Relaxed structures from a DFT study of MoCl5 adsorbed on Si0.5Ge0.5(100)-(2×1), with one Cl on each dimer atom

They can include metastable forms and reference structures, such as a clean host or a free molecule. Learned potentials proposed many of the starting structures, and made any amorphous part.

A slab (Cl13Ge28H16MoSi28, net moment 1 μB), relaxed in r2SCAN+rVV10 with the first 32 atoms held:
86
Lattice="11.0667 0 0 0 11.0667 0 0 0 32" pbc="T T F"
H 3.596 0.844 5.008
H 9.13 0.837 5.006
H 4.705 1.918 5.013
H 10.255 1.961 5.027
H 0.814 3.579 5.035
H 6.37 3.603 5.013
H 1.926 4.693 5.019
H 7.489 4.716 5.039
H 9.122 6.337 5.039
H 3.593 6.367 5
H 4.722 7.495 5.027
H 10.248 7.492 5.04
H 0.82 9.111 5.042
H 6.348 9.117 5.04
H 1.931 10.231 5.012
H 7.464 10.232 5.009
Ge 2.767 0 5.954
Ge 8.3 0 5.954
Si 0 2.767 5.954
Ge 5.533 2.767 5.954
Ge 2.767 5.533 5.954
Si 8.3 5.533 5.954
Si 0 8.3 5.954
Si 5.533 8.3 5.954
Si 1.383 1.383 7.337
Ge 6.917 1.383 7.337
Si 4.15 4.15 7.337
Ge 9.683 4.15 7.337
Si 1.383 6.917 7.337
Si 6.917 6.917 7.337
Ge 4.15 9.683 7.337
Ge 9.683 9.683 7.337
Si 2.725 2.806 8.669
Si 0.048 5.515 8.695
Ge 5.533 5.534 8.718
Ge 2.753 8.281 8.735
Si 8.258 8.303 8.683
Si 5.547 11.048 8.708
Ge 0.003 0.042 8.76
Ge 8.332 2.738 8.776
Ge 4.117 1.382 9.985
Si 6.932 4.153 10.05
Ge 9.662 6.898 9.984
Si 1.365 4.132 10.121
Si 1.405 9.702 10.063
Si 9.712 1.399 10.218
Ge 4.16 6.927 10.214
Ge 6.903 9.666 10.158
Ge 5.537 2.771 11.369
Si 8.278 5.527 11.351
Ge 11.058 8.319 11.368
Si 2.779 11.056 11.377
Si 0.031 2.772 11.56
Ge 2.722 5.501 11.598
Si 5.536 8.313 11.635
Ge 8.332 11.061 11.62
Si 1.438 1.305 12.807
Si 6.977 6.831 12.817
Ge 6.829 1.417 12.938
Ge 4.222 4.108 12.927
Ge 9.64 4.231 12.852
Ge 1.289 6.976 12.94
Si 9.784 9.634 12.893
Si 4.105 9.774 12.866
Si 5.003 0.466 14.146
Ge 3.263 2.199 14.104
Ge 7.758 3.326 14.144
Si 6.04 5.099 14.123
Ge 8.82 7.767 14.053
Ge 2.243 8.898 14.119
Si 0.477 10.64 14.081
Si 10.567 5.996 14.175
Cl 7.768 8.543 15.844
Cl 11.003 0.231 15.939
Cl 0.056 5.298 16.006
Cl 5.54 5.633 16.03
Cl 5.428 0.044 16.098
Cl 2.732 2.693 16.137
Cl 2.804 8.407 16.149
Cl 8.252 2.835 16.183
Cl 10.577 8.295 17.511
Cl 8.468 5.997 18.331
Mo 8.56 8.302 18.553
Cl 6.29 8.378 18.589
Cl 8.617 10.621 18.588
Cl 9.08 8.169 20.712

A slab (Cl13Ge28H16MoSi28, net moment 1 μB), relaxed in r2SCAN+rVV10 with the first 32 atoms held:
86
Lattice="11.0667 0 0 0 11.0667 0 0 0 32" pbc="T T F"
H 3.596 0.844 5.008
H 9.13 0.837 5.006
H 4.705 1.918 5.013
H 10.255 1.961 5.027
H 0.814 3.579 5.035
H 6.37 3.603 5.013
H 1.926 4.693 5.019
H 7.489 4.716 5.039
H 9.122 6.337 5.039
H 3.593 6.367 5
H 4.722 7.495 5.027
H 10.248 7.492 5.04
H 0.82 9.111 5.042
H 6.348 9.117 5.04
H 1.931 10.231 5.012
H 7.464 10.232 5.009
Ge 2.767 0 5.954
Ge 8.3 0 5.954
Si 0 2.767 5.954
Ge 5.533 2.767 5.954
Ge 2.767 5.533 5.954
Si 8.3 5.533 5.954
Si 0 8.3 5.954
Si 5.533 8.3 5.954
Si 1.383 1.383 7.337
Ge 6.917 1.383 7.337
Si 4.15 4.15 7.337
Ge 9.683 4.15 7.337
Si 1.383 6.917 7.337
Si 6.917 6.917 7.337
Ge 4.15 9.683 7.337
Ge 9.683 9.683 7.337
Si 2.725 2.805 8.667
Si 0.047 5.513 8.697
Ge 5.537 5.532 8.717
Ge 2.753 8.28 8.735
Si 8.258 8.301 8.681
Si 5.546 11.048 8.709
Ge 0.001 0.044 8.757
Ge 8.331 2.743 8.78
Ge 4.115 1.384 9.985
Ge 9.658 6.896 9.986
Si 1.366 4.125 10.12
Si 6.938 4.163 10.062
Si 1.4 9.702 10.058
Si 9.714 1.401 10.216
Ge 4.163 6.923 10.208
Ge 6.905 9.665 10.156
Ge 5.538 2.773 11.368
Si 8.28 5.54 11.376
Ge 11.052 8.321 11.362
Si 2.77 11.057 11.372
Si 0.033 2.767 11.565
Ge 2.729 5.491 11.588
Si 5.538 8.306 11.629
Ge 8.336 11.061 11.614
Si 1.435 1.296 12.82
Si 6.968 6.845 12.849
Si 4.104 9.77 12.843
Ge 6.833 1.415 12.93
Ge 4.22 4.1 12.932
Ge 9.653 4.228 12.864
Ge 1.293 6.963 12.913
Si 9.773 9.628 12.893
Si 5.011 0.446 14.129
Ge 3.267 2.185 14.109
Ge 7.761 3.324 14.137
Si 6.037 5.095 14.128
Si 10.55 6.036 14.148
Ge 8.813 7.78 14.087
Ge 2.249 8.877 14.084
Si 0.482 10.607 14.074
Cl 11.047 0.08 15.986
Cl 5.551 5.626 16.043
Cl 2.709 2.7 16.134
Cl 11.016 5.542 16.077
Cl 8.252 8.323 16.106
Cl 2.775 8.367 16.121
Cl 5.486 11 16.052
Cl 8.279 2.838 16.177
Cl 10.974 8.357 18.529
Cl 2.744 0.061 18.622
Cl 10.746 0.346 19.535
Mo 1.285 9.747 19.587
Cl 2.905 8.104 19.698
Cl 1.212 9.787 21.82

A slab (Cl13Ge28H16MoSi28, net moment 1 μB), relaxed in r2SCAN+rVV10 with the first 32 atoms held:
86
Lattice="11.0667 0 0 0 11.0667 0 0 0 32" pbc="T T F"
H 3.596 0.844 5.008
H 9.13 0.837 5.006
H 4.705 1.918 5.013
H 10.255 1.961 5.027
H 0.814 3.579 5.035
H 6.37 3.603 5.013
H 1.926 4.693 5.019
H 7.489 4.716 5.039
H 9.122 6.337 5.039
H 3.593 6.367 5
H 4.722 7.495 5.027
H 10.248 7.492 5.04
H 0.82 9.111 5.042
H 6.348 9.117 5.04
H 1.931 10.231 5.012
H 7.464 10.232 5.009
Ge 2.767 0 5.954
Ge 8.3 0 5.954
Si 0 2.767 5.954
Ge 5.533 2.767 5.954
Ge 2.767 5.533 5.954
Si 8.3 5.533 5.954
Si 0 8.3 5.954
Si 5.533 8.3 5.954
Si 1.383 1.383 7.337
Ge 6.917 1.383 7.337
Si 4.15 4.15 7.337
Ge 9.683 4.15 7.337
Si 1.383 6.917 7.337
Si 6.917 6.917 7.337
Ge 4.15 9.683 7.337
Ge 9.683 9.683 7.337
Si 2.725 2.805 8.668
Si 0.047 5.514 8.697
Ge 5.537 5.533 8.717
Ge 2.753 8.28 8.735
Si 8.258 8.301 8.682
Si 5.546 11.048 8.709
Ge 0.001 0.043 8.757
Ge 8.331 2.743 8.779
Ge 4.115 1.383 9.986
Ge 9.66 6.897 9.987
Si 1.366 4.127 10.12
Si 6.936 4.162 10.061
Si 1.4 9.701 10.059
Si 9.714 1.401 10.215
Ge 4.162 6.922 10.209
Ge 6.904 9.665 10.156
Ge 5.536 2.774 11.369
Si 8.28 5.538 11.372
Ge 11.054 8.321 11.366
Si 2.771 11.056 11.373
Si 0.035 2.767 11.564
Ge 2.729 5.491 11.591
Si 5.536 8.307 11.628
Ge 8.336 11.062 11.612
Si 1.437 1.298 12.819
Si 6.968 6.844 12.842
Si 4.104 9.769 12.847
Ge 6.832 1.416 12.927
Ge 4.218 4.098 12.936
Ge 9.653 4.228 12.862
Ge 1.295 6.964 12.919
Si 9.771 9.63 12.893
Si 5.015 0.445 14.13
Ge 3.268 2.181 14.116
Ge 7.76 3.326 14.132
Si 6.037 5.096 14.125
Si 10.546 6.038 14.146
Ge 8.809 7.779 14.08
Ge 2.245 8.882 14.091
Si 0.479 10.612 14.071
Cl 11.059 0.096 15.983
Cl 5.556 5.628 16.041
Cl 5.504 10.996 16.049
Cl 2.712 2.68 16.144
Cl 11.001 5.544 16.079
Cl 8.226 8.302 16.097
Cl 2.753 8.405 16.141
Cl 8.279 2.844 16.174
Cl 8.278 0.087 18.472
Cl 11.039 8.395 18.555
Cl 0.186 0.42 19.548
Mo 9.673 9.801 19.587
Cl 7.988 8.227 19.686
Cl 9.646 9.924 21.818

A slab (Cl13Ge28H16MoSi28, net moment 1 μB), relaxed in r2SCAN+rVV10 with the first 32 atoms held:
86
Lattice="11.0667 0 0 0 11.0667 0 0 0 32" pbc="T T F"
H 3.596 0.844 5.008
H 9.13 0.837 5.006
H 4.705 1.918 5.013
H 10.255 1.961 5.027
H 0.814 3.579 5.035
H 6.37 3.603 5.013
H 1.926 4.693 5.019
H 7.489 4.716 5.039
H 9.122 6.337 5.039
H 3.593 6.367 5
H 4.722 7.495 5.027
H 10.248 7.492 5.04
H 0.82 9.111 5.042
H 6.348 9.117 5.04
H 1.931 10.231 5.012
H 7.464 10.232 5.009
Ge 2.767 0 5.954
Ge 8.3 0 5.954
Si 0 2.767 5.954
Ge 5.533 2.767 5.954
Ge 2.767 5.533 5.954
Si 8.3 5.533 5.954
Si 0 8.3 5.954
Si 5.533 8.3 5.954
Si 1.383 1.383 7.337
Ge 6.917 1.383 7.337
Si 4.15 4.15 7.337
Ge 9.683 4.15 7.337
Si 1.383 6.917 7.337
Si 6.917 6.917 7.337
Ge 4.15 9.683 7.337
Ge 9.683 9.683 7.337
Si 2.725 2.805 8.668
Si 0.049 5.514 8.695
Ge 5.538 5.532 8.72
Ge 2.755 8.275 8.731
Si 8.258 8.303 8.683
Si 5.547 11.049 8.708
Ge 11.064 0.045 8.757
Ge 8.33 2.744 8.78
Ge 4.117 1.385 9.985
Ge 9.663 6.898 9.983
Si 1.394 9.69 10.045
Si 1.365 4.127 10.121
Si 6.941 4.164 10.066
Si 9.709 1.403 10.221
Ge 4.163 6.922 10.212
Ge 6.905 9.671 10.158
Si 2.766 11.04 11.349
Ge 5.54 2.773 11.375
Si 8.291 5.542 11.373
Ge 11.053 8.319 11.365
Ge 8.329 0.003 11.626
Si 0.032 2.77 11.566
Ge 2.724 5.492 11.595
Si 5.537 8.313 11.627
Si 1.441 1.279 12.789
Si 6.979 6.856 12.831
Si 4.089 9.771 12.837
Ge 4.233 4.111 12.937
Ge 9.656 4.233 12.875
Ge 1.292 6.965 12.923
Si 9.777 9.636 12.891
Ge 6.824 1.428 12.955
Ge 3.267 2.178 14.072
Si 6.043 5.131 14.129
Ge 8.816 7.79 14.083
Ge 2.246 8.876 14.1
Si 0.486 10.609 14.079
Si 5.024 0.408 14.159
Ge 7.761 3.343 14.158
Si 10.544 6.049 14.16
Cl 2.15 2.92 15.845
Cl 11.044 0.056 15.991
Cl 5.535 5.814 15.984
Cl 5.6 10.745 15.971
Cl 10.963 5.625 16.112
Cl 8.302 8.307 16.116
Cl 2.735 8.372 16.138
Cl 8.348 2.858 16.181
Cl 5.022 2.732 17.341
Cl 2.957 0.443 18.29
Mo 3.047 2.752 18.477
Cl 3.109 5.072 18.49
Cl 0.782 2.826 18.636
Cl 3.684 2.642 20.608

A slab (Cl13Ge28H16MoSi28, net moment 1 μB), relaxed in r2SCAN+rVV10 with the first 32 atoms held:
86
Lattice="11.0667 0 0 0 11.0667 0 0 0 32" pbc="T T F"
H 3.596 0.844 5.008
H 9.13 0.837 5.006
H 4.705 1.918 5.013
H 10.255 1.961 5.027
H 0.814 3.579 5.035
H 6.37 3.603 5.013
H 1.926 4.693 5.019
H 7.489 4.716 5.039
H 9.122 6.337 5.039
H 3.593 6.367 5
H 4.722 7.495 5.027
H 10.248 7.492 5.04
H 0.82 9.111 5.042
H 6.348 9.117 5.04
H 1.931 10.231 5.012
H 7.464 10.232 5.009
Ge 2.767 0 5.954
Ge 8.3 0 5.954
Si 0 2.767 5.954
Ge 5.533 2.767 5.954
Ge 2.767 5.533 5.954
Si 8.3 5.533 5.954
Si 0 8.3 5.954
Si 5.533 8.3 5.954
Si 1.383 1.383 7.337
Ge 6.917 1.383 7.337
Si 4.15 4.15 7.337
Ge 9.683 4.15 7.337
Si 1.383 6.917 7.337
Si 6.917 6.917 7.337
Ge 4.15 9.683 7.337
Ge 9.683 9.683 7.337
Si 2.725 2.805 8.667
Si 0.047 5.514 8.696
Ge 5.537 5.532 8.717
Ge 2.752 8.281 8.736
Si 8.258 8.301 8.681
Si 5.546 11.048 8.709
Ge 0.001 0.044 8.757
Ge 8.331 2.743 8.78
Ge 4.114 1.382 9.985
Ge 9.66 6.897 9.986
Si 1.365 4.126 10.119
Si 6.938 4.163 10.062
Si 1.399 9.702 10.061
Si 9.714 1.4 10.216
Ge 4.163 6.923 10.208
Ge 6.904 9.665 10.155
Ge 5.537 2.771 11.367
Si 8.283 5.541 11.374
Ge 11.052 8.321 11.366
Si 2.769 11.058 11.375
Si 0.035 2.767 11.565
Ge 2.728 5.491 11.588
Si 5.538 8.307 11.627
Ge 8.336 11.06 11.613
Si 1.434 1.298 12.825
Si 6.971 6.848 12.843
Si 4.104 9.769 12.845
Ge 6.832 1.413 12.928
Ge 4.217 4.097 12.929
Ge 9.655 4.228 12.863
Ge 1.294 6.962 12.917
Si 9.771 9.628 12.896
Si 5.014 0.444 14.131
Ge 3.27 2.183 14.112
Ge 7.761 3.324 14.129
Si 6.04 5.092 14.111
Si 10.549 6.037 14.149
Ge 8.811 7.78 14.091
Ge 2.245 8.881 14.085
Si 0.479 10.609 14.077
Cl 11.057 0.064 15.996
Cl 5.577 5.615 16.034
Cl 2.724 2.693 16.143
Cl 11.012 5.545 16.08
Cl 8.25 8.306 16.113
Cl 2.739 8.42 16.139
Cl 5.488 10.994 16.052
Cl 8.262 2.854 16.178
Cl 2.78 5.522 18.485
Cl 5.52 8.254 18.626
Cl 5.805 5.235 19.606
Mo 4.137 6.83 19.662
Cl 2.545 8.498 19.746
Cl 4.207 6.801 21.893
